Relaxed point defects in Zn4SeTe3 (I-42m)

Each is one defect in a periodic cell, named by the atoms that it adds and removes. Nearby atoms may have rearranged, and its site needn't be the most stable one. Unless it was free, the lattice is the bulk crystal's, which may come from another functional.

One Se vacancy (Se5Te18Zn24, charge +2), relaxed in r2SCAN+rVV10:
47
Lattice="2.9868 -8.9603 -5.9641 2.9868 8.9603 -5.9641 8.9603 -2.9868 5.9641" pbc="T T T"
Te 6.023 -3.019 -8.921
Te 9.016 -0.051 -8.907
Te 5.919 3.032 -8.912
Zn 4.398 -4.367 -7.353
Zn 7.519 -1.537 -7.361
Zn 4.437 1.533 -7.36
Te 6.028 -5.938 -6.015
Se 8.939 -2.974 -5.961
Se 2.988 -2.94 -5.967
Te 5.997 0.012 -5.948
Te 11.928 0.016 -5.919
Te 5.973 5.937 -5.908
Zn 7.553 -4.385 -4.51
Zn 4.439 -1.553 -4.536
Zn 10.328 -1.574 -4.537
Zn 7.556 1.584 -4.53
Zn 4.378 4.337 -4.529
Zn 13.105 -4.802 -4.158
Zn 4.827 -7.125 -4.121
Te 8.966 -5.98 -2.995
Te 5.961 -2.993 -2.983
Te 11.904 -2.934 -2.953
Te 8.951 -0.002 -2.995
Te 3.023 0.059 -3.013
Te 11.889 2.939 -3.026
Te 5.977 2.98 -2.986
Te 8.912 5.907 -3.026
Zn 10.135 -10.136 -1.85
Zn 1.815 -1.819 -1.843
Zn 7.388 -1.422 -1.47
Zn 7.412 -7.365 -1.415
Zn 4.566 -4.544 -1.412
Zn 10.487 -4.545 -1.433
Zn 10.541 1.348 -1.439
Zn 4.613 1.4 -1.421
Zn 7.321 4.581 -1.426
Te 8.926 2.959 -0.087
Se 5.972 -5.973 -0.01
Te 8.935 -2.98 -0.024
Se 5.994 -0.018 -0.003
Se 11.945 -0.035 -0.007
Zn 10.55 -7.361 1.383
Zn 7.406 -4.541 1.376
Zn 10.494 -1.452 1.382
Zn 4.571 -1.409 1.389
Zn 7.388 1.426 1.411
Te 9.028 0.046 2.948

One Se vacancy (Se5Te18Zn24, charge -2), relaxed in r2SCAN+rVV10:
47
Lattice="2.9868 -8.9603 -5.9641 2.9868 8.9603 -5.9641 8.9603 -2.9868 5.9641" pbc="T T T"
Te 5.87 -2.804 -9.149
Zn 4.409 -4.368 -7.557
Zn 7.521 -1.583 -7.488
Zn 4.4 1.596 -7.482
Zn 13.512 -2.3 -6.659
Te 6.015 -5.874 -6.034
Se 2.99 -3.013 -5.97
Se 8.986 -2.956 -6.011
Te 5.962 0 -6.007
Zn 4.458 -7.937 -5.07
Zn 13.407 -4.028 -4.94
Zn 7.597 -4.395 -4.567
Zn 4.41 -1.579 -4.553
Zn 7.504 1.589 -4.569
Zn 4.356 4.498 -4.583
Zn 10.365 -1.489 -4.529
Te 3.062 -6.15 -3.182
Te 5.94 3.042 -3.055
Te 5.976 -8.95 -3.024
Te 8.961 -6 -2.977
Te 5.99 -3.006 -2.999
Te 11.869 -2.982 -2.979
Te 3.011 0.009 -3.001
Te 8.924 0.053 -2.977
Te 9.031 5.962 -2.916
Zn 4.511 -4.654 -1.547
Zn 4.571 1.471 -1.474
Zn 10.554 1.51 -1.481
Zn 7.414 4.514 -1.467
Zn 7.406 -7.447 -1.422
Zn 10.512 -4.561 -1.404
Zn 7.379 -1.41 -1.421
Zn 1.558 -0.716 -0.829
Te 2.988 -2.978 -0.088
Te 9.022 -8.969 0.017
Se 5.983 -5.978 -0.011
Te 8.946 -2.982 0.018
Se 5.932 -0.016 0.016
Se 11.931 0.011 -0.034
Te 8.889 2.907 0.032
Zn 10.484 -7.371 1.54
Zn 7.423 -4.606 1.508
Zn 4.55 -1.513 1.473
Zn 10.503 -1.362 1.484
Zn 7.425 1.286 1.533
Te 9.08 -5.805 3.141
Te 8.883 -0.183 3.169

One Se vacancy (Se5Te18Zn24, charge -1, atomic moments summing to 0.6 μB), relaxed in r2SCAN+rVV10:
47
Lattice="2.9868 -8.9603 -5.9641 2.9868 8.9603 -5.9641 8.9603 -2.9868 5.9641" pbc="T T T"
Te 5.867 -2.829 -9.129
Zn 4.39 -4.379 -7.537
Zn 7.496 -1.585 -7.472
Zn 4.397 1.597 -7.461
Te 5.964 -5.931 -6.029
Se 8.948 -2.971 -6.002
Te 5.945 0.002 -5.985
Zn 4.352 -7.901 -5.018
Zn 13.523 -4.05 -4.92
Zn 7.55 -4.414 -4.557
Zn 7.513 1.586 -4.563
Zn 4.375 4.486 -4.564
Zn 4.376 -1.566 -4.523
Zn 10.357 -1.512 -4.536
Te 5.943 -8.972 -3.06
Te 3.062 -6.127 -3.14
Te 8.964 -5.989 -2.986
Te 5.983 -2.988 -2.998
Te 11.927 -2.98 -3.031
Te 8.94 0.044 -2.983
Te 5.945 3.029 -3.032
Te 2.964 0.006 -2.938
Te 9.049 5.958 -2.883
Zn 7.402 -7.452 -1.467
Zn 4.533 -4.613 -1.522
Zn 4.569 1.455 -1.459
Zn 10.55 1.487 -1.471
Zn 7.397 4.522 -1.451
Zn 10.534 -4.55 -1.44
Zn 7.394 -1.412 -1.424
Zn 1.326 -0.882 -0.949
Zn 10.701 -11.106 -0.845
Te 9.03 -8.995 0.01
Se 5.995 -5.984 -0.014
Se 11.944 -5.985 -0.009
Te 8.969 -2.98 0.002
Te 2.979 -2.941 -0.043
Se 5.966 -0.002 0.016
Se 11.936 0.011 -0.019
Te 8.939 2.957 0.035
Zn 10.52 -7.377 1.521
Zn 7.433 -4.591 1.489
Zn 4.597 -1.488 1.477
Zn 10.516 -1.374 1.484
Zn 7.425 1.319 1.53
Te 9.079 -5.819 3.147
Te 8.883 -0.178 3.154

One Se vacancy (Se5Te18Zn24, charge -3, atomic moments summing to 0.5 μB), loosely relaxed in r2SCAN+rVV10:
47
Lattice="2.9868 -8.9603 -5.9641 2.9868 8.9603 -5.9641 8.9603 -2.9868 5.9641" pbc="T T T"
Te 5.871 -2.838 -9.063
Zn 4.411 -4.402 -7.522
Zn 7.561 -1.537 -7.509
Zn 4.419 1.651 -7.478
Te 5.986 -5.926 -5.998
Se 8.967 -2.931 -5.998
Te 5.989 0.034 -6.026
Zn 4.272 -8.071 -5.175
Zn 13.332 -4.135 -4.659
Zn 7.57 -4.402 -4.581
Zn 4.437 -1.574 -4.606
Zn 10.389 -1.448 -4.568
Zn 7.499 1.632 -4.554
Zn 4.361 4.547 -4.594
Te 5.954 -8.91 -3.08
Te 3.073 -6.101 -3.136
Te 3.087 0.056 -3.085
Te 8.946 -5.987 -2.973
Te 5.979 -2.991 -3.006
Te 8.934 0.082 -2.985
Te 5.957 3.112 -3.031
Te 11.796 -2.932 -2.886
Zn 4.448 -4.579 -1.504
Zn 4.578 1.502 -1.465
Zn 10.531 1.56 -1.461
Zn 7.389 -7.451 -1.403
Zn 10.451 -4.553 -1.356
Zn 7.374 -1.388 -1.44
Zn 7.463 4.593 -1.444
Zn 1.387 -0.856 -1.228
Zn 11.131 6.066 -0.552
Te 9.026 -9.02 -0.083
Te 2.957 -2.882 -0.076
Se 11.935 -5.998 -0.01
Se 5.955 -5.935 -0.014
Te 8.903 -2.947 0.048
Se 5.921 -0.02 0.012
Se 11.939 0.069 -0.045
Te 8.849 2.915 0.069
Zn 10.455 -7.466 1.473
Zn 7.349 -4.562 1.529
Zn 4.581 -1.526 1.54
Zn 10.517 -1.311 1.459
Zn 7.407 1.285 1.522
Te 9.073 -5.869 3.038
Te 8.908 -0.137 3.115
Te 6.146 -2.925 3.158

One Te vacancy (Se6Te17Zn24, charge +2), relaxed in r2SCAN+rVV10:
47
Lattice="2.9868 -8.9603 -5.9641 2.9868 8.9603 -5.9641 8.9603 -2.9868 5.9641" pbc="T T T"
Te 5.935 -2.992 -8.931
Zn 7.903 -1.929 -7.71
Zn 4.055 1.925 -7.713
Zn 4.411 -4.473 -7.393
Te 5.972 -6.01 -5.972
Te 11.964 -0.039 -5.962
Se 8.983 -3.049 -5.917
Zn 4.387 -7.574 -4.563
Zn 13.532 -4.39 -4.566
Zn 4.416 4.47 -4.565
Zn 7.519 -4.483 -4.532
Zn 10.415 -1.58 -4.55
Zn 4.032 -1.943 -4.222
Zn 7.896 1.929 -4.229
Te 5.972 -8.916 -2.957
Te 3.039 -5.976 -2.971
Te 8.96 -5.992 -2.981
Te 6.014 -2.98 -3
Te 11.948 -3.029 -2.968
Te 2.992 0.039 -3.013
Te 8.973 -0.033 -2.998
Te 5.924 2.992 -3.002
Te 8.95 5.97 -2.979
Zn 10.538 -10.544 -1.451
Zn 1.431 -1.412 -1.455
Zn 7.459 -7.417 -1.403
Zn 4.562 -4.507 -1.41
Zn 10.465 -4.547 -1.43
Zn 7.369 -1.377 -1.416
Zn 4.573 1.392 -1.415
Zn 10.507 1.462 -1.436
Zn 7.413 4.519 -1.435
Se 11.894 -6.029 -0.055
Se 6.036 -5.926 -0.039
Te 8.951 -2.955 -0.028
Te 3 -2.949 -0.004
Se 5.972 0.005 0.017
Se 11.907 0.046 0.035
Te 8.958 2.987 0.014
Zn 10.504 -7.431 1.435
Zn 7.433 -4.501 1.44
Zn 10.471 -1.416 1.419
Zn 7.395 1.42 1.439
Zn 4.558 -1.398 1.453
Te 8.97 -5.97 2.971
Te 8.947 -0.007 2.976
Se 8.965 -3.001 5.942

One Te vacancy (Se6Te17Zn24, charge -2), relaxed in r2SCAN+rVV10:
47
Lattice="2.9868 -8.9603 -5.9641 2.9868 8.9603 -5.9641 8.9603 -2.9868 5.9641" pbc="T T T"
Te 6.003 -2.906 -8.942
Zn 4.453 -4.351 -7.424
Zn 7.605 -1.451 -7.396
Zn 5.082 2.124 -7.374
Te 5.981 -5.959 -5.993
Se 8.978 -2.956 -5.951
Te 5.982 -0.031 -5.895
Se 8.932 2.938 -5.933
Se 3.04 2.99 -5.947
Zn 3.803 -6.864 -4.546
Zn 7.478 -4.357 -4.525
Zn 13.518 -4.295 -4.527
Zn 4.429 -1.666 -4.512
Zn 10.455 -1.574 -4.487
Zn 7.599 1.481 -4.476
Zn 4.387 4.461 -4.513
Te 5.747 -8.707 -3.092
Te 9.018 -5.883 -2.993
Te 2.972 -0.036 -2.999
Te 5.981 2.98 -2.988
Te 5.735 -3.263 -2.879
Te 12.199 -2.728 -2.886
Te 8.932 -0.109 -2.875
Zn 10.447 -10.562 -1.484
Zn 7.351 -7.363 -1.492
Zn 10.697 -4.436 -1.475
Zn 1.346 -1.473 -1.462
Zn 4.535 1.413 -1.453
Zn 3.902 -5.159 -1.425
Zn 7.248 -1.608 -1.438
Zn 10.584 1.409 -1.429
Zn 7.398 4.569 -1.441
Te 8.907 -8.955 -0.073
Se 11.945 -6.009 -0.015
Te 2.959 -2.969 -0.01
Te 8.973 -3.032 0.01
Se 5.953 -0.013 0.002
Te 9.001 3.023 -0.006
Zn 11.055 -8.06 1.398
Zn 10.541 -1.398 1.419
Zn 7.399 1.447 1.416
Zn 7.478 -4.72 1.455
Zn 4.397 -1.316 1.452
Te 9.169 -6.228 2.888
Te 5.941 -3.01 2.881
Te 8.956 0.011 2.975
Se 8.944 -2.936 5.907

One Te vacancy (Se6Te17Zn24, charge -1, atomic moments summing to 0.6 μB), relaxed in r2SCAN+rVV10:
47
Lattice="2.9868 -8.9603 -5.9641 2.9868 8.9603 -5.9641 8.9603 -2.9868 5.9641" pbc="T T T"
Te 6.009 -2.909 -8.942
Zn 4.99 2.06 -7.497
Zn 4.445 -4.357 -7.441
Zn 7.603 -1.464 -7.378
Se 3.002 -8.873 -5.962
Se 2.991 -3.052 -5.953
Se 8.889 2.932 -5.989
Se 3.07 2.993 -6.002
Te 5.934 5.933 -5.997
Te 5.926 -5.949 -5.948
Se 8.978 -2.958 -5.937
Te 5.975 0.029 -5.936
Zn 7.487 -4.359 -4.513
Zn 13.517 -4.298 -4.523
Zn 4.413 -1.628 -4.529
Zn 10.453 -1.575 -4.484
Zn 7.583 1.503 -4.464
Zn 4.38 4.431 -4.5
Zn 3.889 -6.941 -4.405
Te 5.798 -8.755 -3.072
Te 9.015 -5.904 -2.991
Te 2.965 -0.027 -2.997
Te 5.956 2.97 -2.955
Te 5.758 -3.204 -2.901
Te 12.165 -2.767 -2.876
Te 8.939 -0.092 -2.899
Zn 3.975 -5.08 -1.554
Zn 10.503 -10.572 -1.503
Zn 7.389 -7.379 -1.471
Zn 10.648 -4.471 -1.448
Zn 7.261 -1.554 -1.443
Zn 1.359 -1.461 -1.448
Zn 4.496 1.402 -1.417
Zn 10.568 1.423 -1.439
Zn 7.391 4.562 -1.431
Te 8.982 -8.976 -0.034
Te 8.956 -3.019 -0.004
Se 5.942 -0.011 0.009
Te 9.002 3.023 0.001
Zn 7.433 -4.694 1.41
Zn 4.429 -1.373 1.43
Zn 10.565 -1.413 1.379
Zn 7.402 1.437 1.418
Zn 10.994 -7.945 1.5
Te 9.13 -6.182 2.885
Te 5.948 -3.022 2.9
Te 8.986 0.001 2.945

One Te vacancy (Se6Te17Zn24, charge -3, atomic moments summing to 0.5 μB), loosely relaxed in r2SCAN+rVV10:
47
Lattice="2.9868 -8.9603 -5.9641 2.9868 8.9603 -5.9641 8.9603 -2.9868 5.9641" pbc="T T T"
Te 5.985 -2.927 -8.954
Zn 4.933 2.25 -7.56
Zn 4.426 -4.348 -7.397
Zn 7.562 -1.444 -7.411
Se 3.019 -8.884 -5.956
Te 5.985 -5.944 -5.98
Se 8.968 -2.944 -5.983
Te 5.944 0.031 -5.966
Se 8.96 2.93 -5.943
Se 2.984 3.005 -5.935
Zn 4.456 -1.631 -4.551
Zn 7.503 -4.344 -4.544
Zn 13.527 -4.286 -4.544
Zn 10.445 -1.587 -4.514
Zn 7.586 1.483 -4.522
Zn 4.401 4.469 -4.544
Zn 3.983 -6.538 -4.134
Te 5.792 -8.774 -3.113
Te 8.996 -5.909 -2.989
Te 2.964 -0.046 -2.984
Te 5.982 2.976 -2.999
Te 5.811 -3.183 -2.916
Te 12.136 -2.782 -2.906
Te 8.941 -0.087 -2.919
Zn 4.041 -5.37 -1.704
Zn 7.346 -7.405 -1.491
Zn 10.695 -4.489 -1.471
Zn 7.286 -1.56 -1.463
Zn 4.523 1.42 -1.454
Zn 10.487 -10.594 -1.432
Zn 1.336 -1.473 -1.388
Zn 10.546 1.421 -1.434
Zn 7.393 4.564 -1.447
Te 8.922 -8.968 -0.06
Te 3.017 -3.065 -0.091
Se 11.928 -6.017 0.022
Te 8.972 -3.03 -0.001
Se 5.949 -0.019 -0.001
Te 8.973 3.018 0.007
Zn 4.401 -1.403 1.415
Zn 10.525 -1.407 1.441
Zn 7.385 1.426 1.432
Zn 7.477 -4.714 1.454
Zn 10.926 -8.131 1.622
Te 9.132 -6.185 2.924
Te 5.966 -3.02 2.907
Te 8.942 0.003 2.997

One Zn vacancy (Se6Te18Zn23, charge -2), relaxed in r2SCAN+rVV10:
47
Lattice="2.9868 -8.9603 -5.9641 2.9868 8.9603 -5.9641 8.9603 -2.9868 5.9641" pbc="T T T"
Te 5.968 -2.969 -8.935
Zn 7.634 -1.517 -7.467
Zn 4.454 1.655 -7.451
Zn 4.506 -4.449 -7.333
Se 2.991 -3.003 -5.953
Se 8.982 -2.976 -5.969
Te 5.977 0 -5.985
Se 3.04 -8.923 -5.908
Te 5.906 -6.033 -5.839
Zn 7.508 -4.421 -4.606
Zn 13.557 -4.373 -4.597
Zn 4.411 -1.56 -4.533
Zn 10.423 -1.574 -4.533
Zn 7.534 1.571 -4.544
Zn 4.397 4.443 -4.524
Te 5.862 -8.858 -3.083
Te 3.086 -6.096 -3.077
Te 8.941 -5.963 -2.973
Te 5.973 -2.993 -2.977
Te 11.968 -2.995 -2.973
Te 2.986 -0.005 -2.965
Te 8.96 -0.014 -2.988
Te 5.956 2.982 -2.982
Zn 7.35 -7.492 -1.485
Zn 4.453 -4.594 -1.489
Zn 10.574 -10.613 -1.383
Zn 10.542 -4.569 -1.438
Zn 1.337 -1.387 -1.4
Zn 7.37 -1.413 -1.427
Zn 10.526 1.425 -1.441
Zn 4.48 1.5 -1.367
Zn 7.4 4.558 -1.447
Te 8.982 -8.962 -0.006
Se 5.965 -5.98 -0.028
Te 2.98 -2.97 -0.007
Te 8.96 -2.988 -0.002
Se 5.955 0.006 0.012
Se 11.937 0.003 0.008
Te 8.95 2.975 0.007
Zn 7.376 -4.574 1.431
Zn 10.595 -7.466 1.51
Zn 4.482 -1.362 1.507
Zn 10.519 -1.418 1.459
Zn 7.38 1.41 1.464
Te 8.966 -5.988 2.965
Te 5.976 -2.979 2.967
Te 8.965 0.003 3.016

One Zn vacancy (Se6Te18Zn23, charge -1, atomic moments summing to 0.7 μB), relaxed in r2SCAN+rVV10:
47
Lattice="2.9868 -8.9603 -5.9641 2.9868 8.9603 -5.9641 8.9603 -2.9868 5.9641" pbc="T T T"
Te 5.962 -2.978 -8.933
Zn 7.572 -1.507 -7.444
Zn 4.44 1.624 -7.438
Zn 4.512 -4.468 -7.335
Se 3.005 -3.006 -5.957
Se 8.974 -2.962 -5.986
Te 5.958 0.005 -5.955
Se 8.961 2.975 -5.97
Te 5.949 5.97 -5.991
Se 3.037 -8.92 -5.9
Te 5.899 -6.051 -5.808
Zn 7.509 -4.412 -4.621
Zn 13.554 -4.383 -4.604
Zn 4.401 -1.568 -4.508
Zn 10.41 -1.574 -4.534
Zn 7.536 1.566 -4.529
Zn 4.395 4.429 -4.517
Te 5.869 -8.856 -3.05
Te 3.087 -6.088 -3.042
Te 8.951 -5.954 -2.982
Te 5.985 -2.993 -2.97
Te 11.967 -3.002 -2.981
Te 2.983 0.002 -2.955
Te 8.964 -0.015 -2.981
Te 5.959 2.983 -2.975
Zn 7.371 -7.446 -1.48
Zn 4.505 -4.591 -1.474
Zn 10.585 -10.616 -1.407
Zn 10.543 -4.565 -1.436
Zn 1.338 -1.376 -1.406
Zn 7.38 -1.415 -1.423
Zn 10.527 1.423 -1.441
Zn 4.476 1.511 -1.369
Zn 7.398 4.558 -1.449
Te 8.979 -8.977 -0.02
Te 8.967 -2.987 0.005
Se 5.953 0.013 0.005
Se 11.943 0.004 0.002
Te 8.951 2.976 0.003
Zn 7.386 -4.565 1.425
Zn 4.47 -1.37 1.43
Zn 10.586 -7.459 1.45
Zn 10.528 -1.416 1.456
Zn 7.386 1.411 1.456
Te 8.98 -5.997 2.967
Te 5.954 -2.963 2.959
Te 8.97 0.003 3.012

One interstitial Se atom (Se7Te18Zn24, charge -2), relaxed in r2SCAN+rVV10:
49
Lattice="2.9868 -8.9603 -5.9641 2.9868 8.9603 -5.9641 8.9603 -2.9868 5.9641" pbc="T T T"
Te 5.959 -3.015 -8.945
Te 8.93 -0.009 -8.888
Zn 7.476 -1.586 -7.398
Zn 4.424 1.623 -7.436
Zn 4.512 -4.366 -7.196
Se 8.93 -2.992 -6.022
Te 5.867 -0.042 -6.039
Se 3.053 -8.956 -5.91
Te 6.08 -5.933 -5.873
Se 3.038 -2.992 -5.854
Se 3.21 3.005 -5.921
Zn 7.422 1.571 -4.72
Zn 10.369 -1.583 -4.635
Zn 4.476 -7.513 -4.531
Zn 7.656 -4.407 -4.46
Zn 4.512 4.397 -4.482
Zn 13.535 -4.281 -4.434
Zn 4.398 -1.523 -4.448
Te 8.894 0.029 -3.333
Te 9.052 -6.089 -3.044
Te 3.024 -5.963 -3.021
Te 6.036 -2.951 -2.986
Te 2.889 0.029 -3.021
Te 6.042 2.97 -2.953
Te 11.877 -2.927 -2.935
Te 11.886 2.882 -2.876
Zn 7.419 -7.381 -1.453
Zn 10.602 -4.722 -1.453
Zn 4.568 -4.494 -1.492
Zn 4.442 1.455 -1.496
Zn 7.437 4.677 -1.51
Zn 10.572 -10.546 -1.377
Zn 1.4 -1.444 -1.444
Zn 7.474 -1.378 -1.414
Zn 10.359 1.329 -1.345
Se 5.915 -5.977 -0.082
Se 5.701 0.018 -0.065
Te 8.981 -8.957 -0.013
Te 8.956 -3.391 -0.033
Te 2.988 -2.988 -0.007
Se 8.92 -0.085 -0.003
Te 8.984 3.315 0.016
Zn 7.528 1.333 1.347
Zn 4.476 -1.383 1.416
Zn 10.398 -1.396 1.37
Zn 10.493 -7.379 1.471
Zn 7.362 -4.713 1.467
Te 6.036 -2.917 2.895
Te 9.067 0.05 3.318

One interstitial Se atom (Se7Te18Zn24, charge -1, atomic moments summing to 0.7 μB), relaxed in r2SCAN+rVV10:
49
Lattice="2.9868 -8.9603 -5.9641 2.9868 8.9603 -5.9641 8.9603 -2.9868 5.9641" pbc="T T T"
Te 5.989 -2.979 -8.969
Te 8.926 0.003 -8.906
Zn 4.474 -4.374 -7.356
Zn 7.499 -1.562 -7.384
Zn 4.487 1.606 -7.399
Se 3.053 -8.923 -5.952
Se 8.945 -2.954 -5.979
Te 5.932 -0.032 -5.962
Se 8.903 2.943 -6.005
Te 6.017 -5.916 -5.937
Se 3.038 -3.028 -5.914
Se 3.218 2.989 -5.912
Zn 10.417 -1.606 -4.555
Zn 7.466 1.567 -4.578
Zn 4.466 -7.499 -4.541
Zn 7.599 -4.39 -4.5
Zn 13.559 -4.247 -4.452
Zn 4.383 -1.557 -4.477
Zn 4.524 4.405 -4.482
Te 8.979 0.019 -3.156
Te 8.991 -6.059 -3.055
Te 3.021 -5.958 -3.019
Te 6.011 -2.963 -2.982
Te 2.906 0.023 -3.03
Te 11.931 -2.942 -2.892
Te 11.916 2.913 -2.892
Te 6.03 2.989 -2.918
Zn 10.593 -4.735 -1.48
Zn 4.573 -4.528 -1.467
Zn 4.434 1.461 -1.495
Zn 7.419 4.693 -1.48
Zn 10.526 -10.571 -1.421
Zn 7.41 -7.396 -1.447
Zn 1.417 -1.432 -1.444
Zn 7.427 -1.459 -1.347
Zn 10.481 1.416 -1.263
Se 5.693 0.002 -0.074
Te 8.975 -8.967 -0.004
Te 8.948 -3.392 -0.041
Te 2.993 -2.992 -0.018
Se 8.919 -0.051 0.004
Te 8.99 3.329 0.027
Zn 10.448 -1.491 1.291
Zn 7.399 1.415 1.262
Zn 4.459 -1.391 1.424
Zn 10.502 -7.378 1.459
Zn 7.35 -4.721 1.475
Te 6.003 -2.941 2.885
Te 8.972 0.026 3.149

One interstitial Te atom (Se6Te19Zn24, charge -2), loosely relaxed in r2SCAN+rVV10:
49
Lattice="2.9868 -8.9603 -5.9641 2.9868 8.9603 -5.9641 8.9603 -2.9868 5.9641" pbc="T T T"
Te 8.951 -0.031 -8.869
Te 5.993 2.909 -8.941
Te 5.989 -2.527 -8.249
Zn 4.751 1.007 -7.584
Zn 4.504 -4.332 -7.314
Zn 7.76 -1.415 -6.935
Te 5.98 -6.042 -5.913
Te 11.945 -0.02 -5.925
Se 8.939 2.994 -5.912
Se 9.033 -2.918 -5.668
Te 6.159 0.099 -5.633
Zn 13.175 -4.508 -5.067
Zn 4.425 3.977 -5.076
Zn 4.398 -7.62 -4.518
Zn 7.537 -4.466 -4.478
Zn 4.409 -1.567 -4.528
Zn 10.49 -1.507 -4.3
Zn 7.551 1.807 -4.253
Te 12.01 -3.216 -3.124
Te 5.977 -3.013 -2.975
Te 2.962 -0.039 -2.951
Te 11.865 2.953 -2.967
Te 5.722 3.173 -3.039
Te 8.947 -6.021 -2.913
Te 8.961 0.049 -2.885
Zn 7.01 4.9 -1.575
Zn 10.571 -10.437 -1.511
Zn 4.537 1.431 -1.458
Zn 7.371 -7.41 -1.374
Zn 4.563 -4.577 -1.445
Zn 10.546 -4.579 -1.416
Zn 1.36 -1.47 -1.44
Zn 7.381 -1.425 -1.415
Zn 10.571 1.296 -1.287
Se 12.12 -0.685 -0.4
Te 8.339 3.073 -0.446
Te 2.993 -3.023 -0.05
Te 8.96 -2.989 0.004
Se 5.916 -0.018 -0.011
Se 11.886 -6.004 0.099
Te 11.164 2.122 1.017
Zn 7.388 -4.537 1.441
Zn 4.498 -1.424 1.418
Zn 10.615 -1.417 1.386
Zn 7.373 1.485 1.364
Zn 10.478 -7.408 1.513
Te 9.015 0.075 2.943
Te 5.944 -2.935 2.963
Se 8.913 -2.968 5.9

One interstitial Te atom (Se6Te19Zn24, charge -1, atomic moments summing to 0.6 μB), loosely relaxed in r2SCAN+rVV10:
49
Lattice="2.9868 -8.9603 -5.9641 2.9868 8.9603 -5.9641 8.9603 -2.9868 5.9641" pbc="T T T"
Te 8.945 -0.068 -8.931
Te 5.988 2.927 -8.947
Te 5.64 -2.496 -7.973
Zn 4.631 1.172 -7.55
Zn 4.326 -4.53 -7.168
Zn 7.757 -1.461 -7.092
Te 5.998 -6.095 -5.914
Te 11.93 -0.033 -5.949
Se 8.967 2.97 -5.948
Se 9.039 -2.964 -5.796
Te 6.118 0.079 -5.718
Zn 13.211 -4.372 -5.031
Zn 4.566 4.08 -5.049
Zn 4.399 -1.606 -4.552
Te 2.411 5.312 -4.646
Zn 4.378 -7.617 -4.509
Zn 7.555 -4.467 -4.545
Zn 10.423 -1.508 -4.377
Zn 7.59 1.721 -4.323
Te 11.956 -3.14 -3.101
Te 6.016 -3.017 -3.035
Te 2.978 -0.047 -2.987
Te 5.788 3.102 -3.048
Te 8.929 -6.028 -2.949
Te 9.003 0.064 -2.883
Te 11.84 2.964 -2.885
Zn 7.122 4.794 -1.63
Zn 10.542 -10.439 -1.53
Zn 4.634 -4.595 -1.502
Zn 7.409 -1.434 -1.463
Zn 4.544 1.391 -1.485
Zn 7.374 -7.446 -1.413
Zn 10.537 -4.616 -1.435
Zn 1.396 -1.448 -1.442
Zn 10.539 1.411 -1.156
Se 12.063 -0.476 -0.308
Te 8.477 3.054 -0.341
Te 3.08 -3.008 -0.124
Te 8.966 -3.012 -0.016
Se 5.955 -0.023 -0.043
Se 11.786 -6.042 0.161
Zn 7.403 -4.569 1.431
Zn 10.59 -1.45 1.393
Zn 4.544 -1.428 1.386
Zn 7.354 1.456 1.383
Zn 10.385 -7.438 1.571
Te 5.968 -2.952 2.931
Te 8.998 0.044 2.914
Se 8.936 -2.927 5.865

Se in place of one Zn atom (Se7Te18Zn23, charge +2), loosely relaxed in r2SCAN+rVV10:
48
Lattice="2.9868 -8.9603 -5.9641 2.9868 8.9603 -5.9641 8.9603 -2.9868 5.9641" pbc="T T T"
Te 5.983 -3.018 -8.955
Te 9.06 -0.049 -8.863
Zn 4.339 -4.368 -7.428
Zn 7.458 -1.597 -7.355
Zn 4.378 1.511 -7.369
Te 6.076 -5.859 -6.017
Se 8.971 -2.965 -5.983
Te 5.973 0.013 -5.952
Te 11.948 -0.026 -5.977
Te 5.945 5.953 -5.964
Se 8.962 2.974 -5.932
Se 4.408 -7.532 -4.519
Zn 13.429 -4.494 -4.497
Zn 4.402 -1.556 -4.528
Zn 10.364 -1.551 -4.512
Zn 7.535 1.557 -4.501
Zn 4.398 4.363 -4.535
Zn 7.618 -4.322 -4.448
Te 8.994 -5.961 -2.982
Te 5.977 -2.957 -2.981
Te 11.947 -2.976 -3.001
Te 2.978 0.001 -2.987
Te 8.956 -0.003 -2.978
Te 5.954 2.981 -2.971
Te 11.932 2.951 -2.997
Te 8.92 5.962 -2.994
Te 2.956 -5.85 -2.907
Zn 10.486 -10.511 -1.507
Zn 1.45 -1.477 -1.505
Zn 4.586 1.352 -1.464
Zn 7.463 -7.308 -1.383
Zn 4.663 -4.49 -1.363
Zn 10.532 -4.517 -1.433
Zn 7.414 -1.419 -1.43
Zn 10.517 1.399 -1.438
Zn 7.38 4.541 -1.435
Se 11.804 5.808 -0.122
Se 11.948 -5.947 -0.007
Te 8.963 -2.981 0
Se 5.985 -0.004 -0.002
Se 11.948 -0.01 -0.018
Te 8.937 2.957 -0.03
Zn 10.489 -7.35 1.34
Zn 4.585 -1.46 1.346
Zn 7.402 -4.532 1.429
Zn 10.528 -1.421 1.42
Zn 7.393 1.416 1.433
Te 8.967 -0.005 2.971

Te in place of one Zn atom (Se6Te19Zn23, charge +2), relaxed in r2SCAN+rVV10:
48
Lattice="2.9868 -8.9603 -5.9641 2.9868 8.9603 -5.9641 8.9603 -2.9868 5.9641" pbc="T T T"
Te 5.995 -2.998 -8.969
Te 9.134 -0.074 -8.784
Te 5.902 3.164 -8.799
Zn 4.347 -4.336 -7.444
Zn 4.36 1.506 -7.358
Zn 7.465 -1.599 -7.344
Te 6.158 -5.786 -6.073
Se 2.998 -2.954 -5.961
Se 8.985 -2.962 -5.978
Te 5.975 0.014 -5.955
Te 11.976 -0.038 -5.96
Te 5.922 5.981 -5.954
Se 8.959 2.987 -5.932
Te 4.392 -7.558 -4.567
Zn 13.405 -4.515 -4.501
Zn 10.372 -1.551 -4.51
Zn 4.403 -1.538 -4.517
Zn 7.545 1.554 -4.513
Zn 4.398 4.36 -4.535
Zn 7.646 -4.3 -4.424
Te 8.999 -5.966 -2.973
Te 5.975 -2.952 -2.976
Te 11.949 -2.982 -3
Te 2.969 0.006 -2.98
Te 8.953 -0.01 -2.982
Te 11.91 2.932 -3.025
Te 5.97 2.977 -2.993
Te 8.908 5.938 -3.016
Zn 1.429 -1.509 -1.553
Zn 10.452 -10.522 -1.546
Zn 4.613 1.347 -1.49
Zn 10.535 -4.517 -1.426
Zn 7.412 -1.417 -1.424
Zn 10.513 1.391 -1.439
Zn 7.377 4.531 -1.435
Zn 7.503 -7.284 -1.329
Zn 4.659 -4.45 -1.33
Se 11.708 5.718 -0.222
Te 8.966 -2.977 0.003
Se 5.976 -0.009 0.006
Se 11.937 -0.012 -0.008
Te 8.917 2.933 -0.03
Zn 10.496 -7.346 1.344
Zn 7.405 -4.53 1.423
Zn 4.582 -1.465 1.356
Zn 10.519 -1.415 1.433
Zn 7.388 1.402 1.443
Te 8.968 -0.002 2.988
